Relaxed structures: In0.0625Al0.5625Ga0.375N/In0.125Al0.875N on AlN(0001)

Each layer is strained to the substrate's lattice, and an alloy is one quasirandom cell.

Bulk In0.0625Al0.5625Ga0.375N, strained in its (0001) plane (In0.0625Al0.5625Ga0.375N), relaxed in r2SCAN+rVV10:
{"group": "Cm", "cell": {"a": 10.746, "b": 6.204, "c": 10.317, "beta": 90.0}, "sites": [["Al", "2a", 0.1649, 0.5, 0.8687], ["Al", "2a", 0.1671, 0, 0.8753], ["Al", "2a", 0.3351, 0, 0.1257], ["Al", "4b", 0.0836, 0.2487, 0.627], ["Al", "4b", 0.4171, 0.2469, 0.8709], ["Al", "4b", 0.4178, 0.2477, 0.3785], ["Ga", "2a", 0.1647, 0.5, 0.3805], ["Ga", "2a", 0.1663, 0, 0.3753], ["Ga", "2a", 0.3328, 0, 0.6248], ["Ga", "2a", 0.3341, 0.5, 0.6256], ["Ga", "4b", 0.0821, 0.2511, 0.1231], ["In", "2a", 0.3339, 0.5, 0.1199], ["N", "2a", 0.1566, 0.5, 0.1943], ["N", "2a", 0.1627, 0.5, 0.6856], ["N", "2a", 0.1636, 0, 0.6908], ["N", "2a", 0.1701, 0, 0.1846], ["N", "2a", 0.333, 0.5, 0.9154], ["N", "2a", 0.3339, 0, 0.9383], ["N", "2a", 0.336, 0, 0.4371], ["N", "2a", 0.3373, 0.5, 0.4348], ["N", "4b", 0.0801, 0.2476, 0.4444], ["N", "4b", 0.083, 0.2509, 0.9319], ["N", "4b", 0.4196, 0.2306, 0.1967], ["N", "4b", 0.4205, 0.248, 0.6892]]}

A superlattice of the two layers (35 Al, 8 Ga, 5 In and 48 N atoms), relaxed in r2SCAN:
96
Lattice="6.204 0 0 -3.102 5.3728 0 0 0 30.8378" pbc="T T T"
N 3.104 3.58 0.634
N 1.562 0.866 0.669
N 4.641 0.87 0.673
N -0.004 3.574 0.903
Al 0.002 1.75 1.312
Al 3.099 1.784 1.275
Al 1.572 4.471 1.336
Al -1.573 4.473 1.351
N 0.033 1.781 3.203
N 3.069 1.769 3.165
N -1.537 4.489 3.238
N 1.54 4.453 3.206
Al 1.552 0.893 3.837
Al 0.005 3.565 3.805
Ga 4.652 0.891 3.851
Ga 3.099 3.563 3.888
N 1.584 0.921 5.721
N 0.041 3.584 5.703
N 4.625 0.877 5.792
N 3.068 3.552 5.843
Ga 0.006 1.79 6.417
Al 3.102 1.763 6.41
Ga -1.524 4.483 6.377
Al 1.53 4.48 6.395
N 3.136 1.666 8.283
N -1.452 4.531 8.3
N 1.46 4.566 8.272
N -0.031 1.771 8.391
Ga 1.563 0.896 9.032
Al 4.641 0.885 9.005
Ga 0.01 3.59 9.032
In 3.096 3.58 9.052
N 4.654 0.896 10.941
N 1.554 0.897 11.006
N 0.003 3.588 11.006
N 3.107 3.589 11.161
Al -0.002 1.794 11.603
Al 3.109 1.779 11.618
Al -1.535 4.488 11.643
Al 1.541 4.493 11.627
N 0.032 1.819 13.525
N 3.072 1.774 13.486
N -1.515 4.503 13.525
N 1.516 4.469 13.502
Al 1.567 0.897 14.14
Ga 4.639 0.9 14.157
Al 0 3.604 14.156
Ga 3.102 3.581 14.16
N 1.676 0.846 16.01
N 0.002 3.728 16.042
N 4.529 0.845 16.08
N 3.101 3.58 16.14
Al 3.094 1.787 16.749
Al -1.553 4.506 16.698
Al 1.554 4.496 16.715
In 0.011 1.792 16.787
N -1.67 4.57 18.593
N 1.664 4.563 18.604
N 3.096 1.793 18.699
N -0.002 1.67 18.876
Al 3.101 3.605 19.292
Al 1.562 0.886 19.377
Al 4.636 0.885 19.372
In -0.007 3.645 19.424
N 3.102 3.587 21.226
N 1.56 0.876 21.287
N 4.641 0.876 21.283
N -0.002 3.579 21.522
Al -0.002 1.756 21.938
Al 3.101 1.796 21.881
Al 1.577 4.477 21.948
Al -1.579 4.477 21.951
N -0.002 1.775 23.842
N 3.101 1.805 23.77
N -1.578 4.478 23.825
N 1.575 4.478 23.822
Al 1.571 0.893 24.41
Al 4.63 0.892 24.41
Al -0.001 3.598 24.393
Al 3.1 3.572 24.447
N 1.68 0.841 26.271
N 4.522 0.841 26.271
N 3.1 3.571 26.349
N -0.001 3.723 26.284
Al -1.558 4.496 26.935
Al 1.555 4.496 26.937
In -0.001 1.784 27.013
Al 3.101 1.784 26.984
N -1.674 4.561 28.825
N 1.67 4.561 28.829
N 3.101 1.791 28.932
N -0.002 1.666 29.102
Al 3.102 3.599 29.53
Al 1.563 0.879 29.602
Al 4.638 0.88 29.604
In -0.004 3.644 29.646

A superlattice of the two layers (34 Al, 10 Ga, 4 In and 48 N atoms), relaxed in r2SCAN:
96
Lattice="6.204 0 0 -3.102 5.3728 0 0 0 30.8378" pbc="T T T"
N 0.032 1.78 0.64
N 3.067 1.768 0.601
N 1.539 4.452 0.642
N -1.539 4.489 0.673
Al 0.003 3.564 1.245
Al 1.551 0.892 1.277
Ga 4.65 0.89 1.29
Ga 3.097 3.562 1.326
N 0.04 3.583 3.145
N 1.584 0.918 3.164
N 4.624 0.875 3.234
N 3.067 3.549 3.284
Ga -1.526 4.479 3.822
Al 1.53 4.477 3.84
Ga 0.005 1.788 3.86
Al 3.101 1.762 3.855
N 3.135 1.665 5.731
N -1.456 4.525 5.747
N 1.461 4.561 5.72
N -0.032 1.767 5.837
Ga 1.562 0.891 6.479
Al 4.64 0.881 6.453
Ga 0.008 3.587 6.479
In 3.095 3.576 6.514
N 4.652 0.889 8.391
N 1.555 0.889 8.457
N 0.001 3.584 8.457
N 3.107 3.583 8.627
Al -0.003 1.787 9.046
Al 3.109 1.768 9.076
Al -1.531 4.484 9.108
Al 1.537 4.489 9.086
N 3.072 1.756 10.949
N 0.029 1.808 10.961
N -1.509 4.497 10.999
N 1.507 4.465 10.965
Al 1.553 0.898 11.602
Ga 4.649 0.897 11.627
Al 0.002 3.577 11.621
Ga 3.098 3.571 11.603
N 1.593 0.925 13.489
N 0.037 3.599 13.524
N 4.615 0.885 13.573
N 3.069 3.553 13.56
Ga 0.009 1.778 14.173
Al 3.097 1.79 14.197
Ga -1.56 4.491 14.165
Al 1.565 4.485 14.168
N 1.67 4.547 16.041
N 0.005 1.654 16.104
N 3.1 1.791 16.127
N -1.667 4.552 16.098
Al 4.659 0.888 16.745
Al 3.097 3.592 16.741
Al 1.549 0.897 16.765
In 0.009 3.589 16.818
N 1.545 0.898 18.681
N 4.657 0.895 18.671
N 3.098 3.591 18.656
N -0.001 3.585 18.922
Al 3.102 1.8 19.282
Al -1.58 4.49 19.346
Al 1.576 4.491 19.349
Al -0.003 1.77 19.362
N 3.102 1.807 21.177
N -1.576 4.488 21.227
N 1.572 4.489 21.228
N -0.002 1.784 21.262
Al 1.572 0.899 21.823
Al 4.629 0.899 21.826
Al -0.002 3.609 21.806
Al 3.1 3.58 21.851
N 1.679 0.847 23.688
N 4.522 0.847 23.69
N -0.002 3.73 23.7
N 3.1 3.576 23.76
In -0.001 1.791 24.434
Al 3.1 1.789 24.403
Al -1.559 4.501 24.354
Al 1.555 4.501 24.356
N -1.674 4.564 26.248
N 1.669 4.563 26.252
N 3.1 1.793 26.355
N -0.002 1.668 26.526
Al 1.563 0.882 27.026
Al 4.637 0.883 27.028
Al 3.101 3.603 26.956
In -0.004 3.646 27.074
N 1.562 0.867 28.937
N 4.64 0.871 28.941
N 3.103 3.581 28.9
N -0.004 3.575 29.171
Al 3.099 1.785 29.545
Al 0.001 1.75 29.584
Al -1.574 4.475 29.622
Al 1.572 4.472 29.607
